Relaxed structures from a DFT study of these cases:
- the reaction La(PMe3)* + PMe3(g) → La(PMe3)2* at a top La atom (originally bonded to 8 Cl) on LaCl3(10-10)
- the reaction La(PMe3)2* + 3 Cl* → La vacancy + LaCl3(PMe3)2(g) at a top La atom (originally bonded to 8 Cl) on LaCl3(10-10)
- the reaction La* + 3 Cl* → La vacancy + LaCl3(g) at a top La atom (originally bonded to 8 Cl) on LaCl3(10-10)
- the reaction La* + 3 Cl* + 2 PMe3(g) → La vacancy + LaCl3(PMe3)2(g) at a top La atom (originally bonded to 8 Cl) on LaCl3(10-10)
- the etch reaction LaCl3(s) + 2 PMe3(g) → LaCl3(PMe3)2(g) of bulk LaCl3 (P63/m)
- a top La atom (originally bonded to 8 Cl) carrying 1 PMe3 on LaCl3(10-10)
- a top La atom (originally bonded to 8 Cl) carrying 2 PMe3 on LaCl3(10-10)

They can include metastable forms and reference structures, such as a clean host or a free molecule. Learned potentials proposed many of the starting structures, and made any amorphous part.

A slab (C6Cl72H18La24P2), relaxed in r2SCAN+rVV10 with the first 24 atoms held:
122
Lattice="14.9225 0 0 7.4612 13.1115 0 0 0 32.5" pbc="T T F"
Cl 4.605 1.092 6.001
Cl 12.065 1.092 6
Cl 4.604 5.463 6
Cl 12.065 5.463 6
Cl 12.065 9.834 6
Cl 19.526 9.833 6.001
Cl 1.692 1.092 7.381
Cl 9.152 1.092 7.381
Cl 9.153 5.463 7.381
Cl 16.614 5.463 7.381
Cl 9.153 9.833 7.381
Cl 16.614 9.833 7.381
La 3.735 3.277 7.649
La 11.196 3.277 7.649
La 11.196 7.648 7.649
La 18.657 7.647 7.649
La 11.196 12.018 7.649
La 18.657 12.018 7.649
Cl 6.613 3.278 7.957
Cl 14.074 3.277 7.956
Cl 6.613 7.648 7.957
Cl 14.074 7.648 7.956
Cl 14.074 12.018 7.957
Cl 21.535 12.018 7.956
Cl 4.498 1.093 9.476
Cl 11.958 1.09 9.473
Cl 4.496 5.457 9.488
Cl 11.956 5.457 9.489
Cl 11.959 9.839 9.483
Cl 19.419 9.841 9.486
La 7.432 1.092 9.788
La 14.891 1.09 9.773
La 7.426 5.447 9.769
La 14.883 5.45 9.76
La 7.427 9.848 9.761
La 14.892 9.851 9.769
Cl 1.931 3.268 9.97
Cl 9.4 3.267 9.975
Cl 9.389 7.65 9.971
Cl 16.854 7.651 9.973
Cl 9.399 12.025 9.969
Cl 16.86 12.027 9.974
Cl 13.745 7.661 11.338
Cl 6.292 3.24 11.395
Cl 13.73 3.229 11.4
Cl 6.271 7.657 11.355
Cl 13.739 12.047 11.396
Cl 21.217 12.055 11.397
Cl 16.069 5.425 12.439
Cl 1.167 1.088 12.502
Cl 8.629 1.073 12.534
Cl 8.633 5.438 12.455
Cl 8.615 9.87 12.456
Cl 16.102 9.885 12.486
Cl 5.51 5.446 13.795
Cl 12.946 5.484 13.781
Cl 12.966 9.826 13.809
Cl 20.415 9.904 13.797
La 7.465 7.641 14.007
La 14.895 7.64 14.011
Cl 12.977 1.012 14.086
Cl 5.526 1.099 14.063
La 7.469 3.269 14.141
La 14.951 3.259 14.095
La 7.529 12.05 14.122
La 14.897 12.04 14.13
Cl 17.873 7.571 14.199
Cl 10.376 7.695 14.272
Cl 10.389 12.063 14.443
Cl 2.912 3.208 14.46
Cl 10.392 3.25 14.477
Cl 17.775 12.098 14.714
Cl 15.723 5.519 15.84
Cl 8.283 5.528 15.857
Cl 15.764 9.742 15.878
Cl 8.184 9.829 15.866
Cl 0.778 1.057 16.031
La 18.627 9.639 15.971
Cl 8.286 1.157 16.066
La 3.693 5.419 16.127
La 11.144 5.561 16.107
La 11.106 9.836 16.146
Cl 13.185 3.462 16.385
Cl 5.735 7.614 16.381
Cl 13.182 7.665 16.42
Cl 5.764 3.46 16.492
Cl 13.19 11.82 16.455
La 3.83 1.086 16.643
La 11.239 1.262 16.558
Cl 20.262 11.812 16.877
Cl 10.251 7.672 17.814
Cl 17.765 7.678 17.801
Cl 2.76 3.51 17.912
Cl 10.173 11.793 17.902
Cl 10.349 3.577 18.003
H 15.955 11.087 18.146
H 15.103 2.67 18.331
H 14.945 12.538 18.265
C 15.723 11.959 18.757
H 7.461 12.988 18.843
Cl 5.143 1.067 18.907
P 17.184 13.009 19.027
H 13.994 3.779 19.138
P 13.177 1.492 19.238
C 14.456 2.794 19.196
H 8.187 1.668 19.518
H 18.378 10.998 19.647
C 14.22 0.049 19.66
H 15.338 11.619 19.722
H 21.092 12.253 19.778
C 8.969 1.171 20.097
H 15.064 2.733 20.102
C 18.12 11.923 20.169
H 9.689 1.921 20.411
H 19.046 12.375 20.513
H 14.784 0.242 20.575
H 11.885 2.891 20.722
C 12.411 1.944 20.845
H 8.508 0.701 20.969
H 17.503 11.668 21.033
H 11.701 1.201 21.198
H 13.192 2.069 21.598

A slab (C6Cl72H18La24P2), relaxed in r2SCAN+rVV10 with the first 24 atoms held:
122
Lattice="14.9225 0 0 7.4612 13.1115 0 0 0 32.5" pbc="T T F"
Cl 4.605 1.092 6.001
Cl 12.065 1.092 6
Cl 4.604 5.463 6
Cl 12.065 5.463 6
Cl 12.065 9.834 6
Cl 19.526 9.833 6.001
Cl 1.692 1.092 7.381
Cl 9.152 1.092 7.381
Cl 9.153 5.463 7.381
Cl 16.614 5.463 7.381
Cl 9.153 9.833 7.381
Cl 16.614 9.833 7.381
La 3.735 3.277 7.649
La 11.196 3.277 7.649
La 11.196 7.648 7.649
La 18.657 7.647 7.649
La 11.196 12.018 7.649
La 18.657 12.018 7.649
Cl 6.613 3.278 7.957
Cl 14.074 3.277 7.956
Cl 6.613 7.648 7.957
Cl 14.074 7.648 7.956
Cl 14.074 12.018 7.957
Cl 21.535 12.018 7.956
Cl 4.498 1.093 9.479
Cl 11.959 1.09 9.477
Cl 4.497 5.457 9.488
Cl 11.958 5.458 9.489
Cl 11.96 9.837 9.486
Cl 19.419 9.839 9.487
La 7.43 1.09 9.785
La 14.89 1.094 9.77
La 7.428 5.447 9.767
La 14.885 5.453 9.764
La 7.427 9.844 9.756
La 14.893 9.849 9.773
Cl 1.932 3.275 9.968
Cl 9.4 3.265 9.972
Cl 9.39 7.645 9.967
Cl 16.854 7.654 9.976
Cl 9.398 12.023 9.966
Cl 16.86 12.024 9.974
Cl 6.295 3.24 11.395
Cl 13.735 3.241 11.405
Cl 6.274 7.652 11.355
Cl 13.747 7.656 11.357
Cl 13.742 12.044 11.398
Cl 21.213 12.049 11.393
Cl 16.072 5.44 12.448
Cl 8.624 9.852 12.44
Cl 1.169 1.095 12.475
Cl 8.642 1.071 12.531
Cl 8.641 5.43 12.452
Cl 16.109 9.888 12.498
Cl 5.519 5.451 13.799
Cl 12.963 5.459 13.834
Cl 12.984 9.821 13.825
Cl 20.419 9.893 13.805
Cl 5.528 1.1 14.041
La 7.479 7.632 14.005
La 14.91 7.647 14.033
Cl 12.985 1.034 14.081
La 7.478 3.268 14.134
La 14.961 3.262 14.104
La 7.539 12.039 14.088
La 14.906 12.044 14.131
Cl 17.882 7.596 14.231
Cl 10.395 7.668 14.283
Cl 2.927 3.235 14.421
Cl 10.403 12.032 14.398
Cl 10.421 3.253 14.476
Cl 17.807 12.089 14.717
Cl 15.729 5.53 15.844
Cl 8.198 9.814 15.844
Cl 0.828 1.05 15.911
Cl 8.29 5.519 15.854
Cl 15.793 9.77 15.921
Cl 8.285 1.146 16.025
La 18.667 9.654 16.012
La 3.695 5.42 16.127
La 11.152 5.538 16.142
La 11.11 9.833 16.139
Cl 5.753 7.612 16.393
Cl 13.188 7.666 16.437
Cl 13.177 11.84 16.449
La 11.241 1.236 16.533
Cl 5.758 3.448 16.492
Cl 13.231 3.427 16.526
La 3.816 1.09 16.602
Cl 20.36 11.845 16.851
Cl 10.253 7.663 17.82
Cl 17.785 7.667 17.818
Cl 2.697 3.504 17.867
Cl 10.14 11.794 17.862
Cl 10.248 3.513 17.956
H 15.444 11.385 18.046
H 15.126 2.235 18.36
H 14.81 12.971 18.51
H 15.179 0.489 18.643
C 15.504 12.18 18.787
Cl 5.018 1.084 18.924
P 17.198 12.824 18.897
H 17.723 10.474 19.007
C 14.856 1.444 19.056
P 13.055 1.428 19.335
H 13.035 3.837 19.489
C 18.035 11.346 19.595
H 19.117 11.421 19.558
H 15.204 11.78 19.759
H 8.756 1.599 19.984
H 15.372 1.617 20.003
C 12.841 3.03 20.195
C 9.508 0.871 20.294
H 20.878 12.399 20.413
H 10.416 1.415 20.54
H 11.824 3.15 20.567
H 17.712 11.159 20.622
C 13.036 0.252 20.748
H 13.548 3.105 21.024
H 12.044 0.111 21.17
H 9.142 0.339 21.174
H 13.701 0.629 21.528

A slab (C6Cl72H18La24P2), relaxed in r2SCAN+rVV10 with the first 24 atoms held:
122
Lattice="14.9225 0 0 7.4612 13.1115 0 0 0 32.5" pbc="T T F"
Cl 4.605 1.092 6.001
Cl 12.065 1.092 6
Cl 4.604 5.463 6
Cl 12.065 5.463 6
Cl 12.065 9.834 6
Cl 19.526 9.833 6.001
Cl 1.692 1.092 7.381
Cl 9.152 1.092 7.381
Cl 9.153 5.463 7.381
Cl 16.614 5.463 7.381
Cl 9.153 9.833 7.381
Cl 16.614 9.833 7.381
La 3.735 3.277 7.649
La 11.196 3.277 7.649
La 11.196 7.648 7.649
La 18.657 7.647 7.649
La 11.196 12.018 7.649
La 18.657 12.018 7.649
Cl 6.613 3.278 7.957
Cl 14.074 3.277 7.956
Cl 6.613 7.648 7.957
Cl 14.074 7.648 7.956
Cl 14.074 12.018 7.957
Cl 21.535 12.018 7.956
Cl 4.502 1.1 9.487
Cl 11.951 1.088 9.475
Cl 4.503 5.456 9.487
Cl 11.953 5.469 9.479
Cl 11.961 9.842 9.485
Cl 19.42 9.822 9.487
La 7.443 1.101 9.777
La 14.875 1.098 9.76
La 7.441 5.452 9.779
La 14.874 5.462 9.769
La 7.427 9.827 9.761
La 14.893 9.836 9.772
Cl 1.917 3.28 9.975
Cl 9.416 3.275 9.967
Cl 16.851 7.644 9.978
Cl 9.401 7.65 9.969
Cl 9.386 12.026 9.97
Cl 16.865 12.013 9.97
Cl 6.348 3.272 11.401
Cl 13.675 3.275 11.386
Cl 6.308 7.619 11.387
Cl 13.728 7.659 11.376
Cl 13.769 12.042 11.371
Cl 21.173 12.021 11.364
Cl 1.091 1.109 12.458
Cl 8.703 1.082 12.495
Cl 8.694 5.446 12.485
Cl 16.009 5.451 12.469
Cl 8.612 9.845 12.452
Cl 16.112 9.844 12.502
Cl 20.407 9.801 13.792
Cl 12.982 9.893 13.813
Cl 5.556 1.13 13.858
Cl 5.564 5.412 13.882
Cl 12.918 1.02 13.988
Cl 12.929 5.512 13.993
La 7.425 12.024 14.04
La 14.827 3.293 14.08
La 7.548 7.613 14.08
La 14.854 7.65 14.092
La 14.961 12.046 14.063
La 7.601 3.28 14.155
Cl 2.894 3.263 14.314
Cl 17.857 7.537 14.265
Cl 10.365 12.064 14.28
Cl 10.4 7.683 14.416
Cl 10.444 3.291 14.586
Cl 17.841 12.026 14.654
Cl 0.773 1.052 15.849
Cl 8.196 9.919 15.849
Cl 8.298 1.057 15.948
Cl 15.737 5.467 15.896
Cl 15.787 9.828 15.948
Cl 8.308 5.498 15.958
La 18.657 9.61 16.011
La 3.681 1.099 16.11
La 3.706 5.375 16.141
La 11.105 9.887 16.128
Cl 5.759 7.597 16.433
Cl 13.141 12.033 16.384
La 11.26 1.198 16.518
Cl 5.745 3.248 16.486
Cl 13.232 3.294 16.489
Cl 13.195 7.875 16.461
La 11.254 5.566 16.638
Cl 20.406 11.796 16.72
Cl 2.818 3.242 17.819
Cl 17.777 7.553 17.803
Cl 10.255 12.118 17.823
Cl 10.136 7.982 17.876
H 15.166 11.981 17.91
Cl 10.114 3.213 18.034
H 17.131 10.34 18.315
H 15.426 1.071 18.521
H 14.889 2.756 18.636
H 7.516 0.391 18.774
C 15.429 12.512 18.82
Cl 12.519 5.633 18.931
P 17.238 12.663 18.945
H 18.757 10.721 18.994
C 14.835 1.775 19.104
C 17.681 10.883 19.09
P 13.102 1.212 19.21
H 21.525 12.13 19.489
H 15.032 11.964 19.677
H 17.352 10.452 20.038
H 15.252 1.838 20.113
H 12.665 3.38 20.114
C 20.863 12.744 20.102
H 19.953 12.177 20.282
C 12.503 2.368 20.491
C 9.871 0.135 20.679
H 9.462 1.145 20.72
H 11.439 2.268 20.68
H 10.886 0.159 21.065
H 21.352 12.939 21.059
H 16.725 12.592 21.307
H 13.064 2.233 21.419
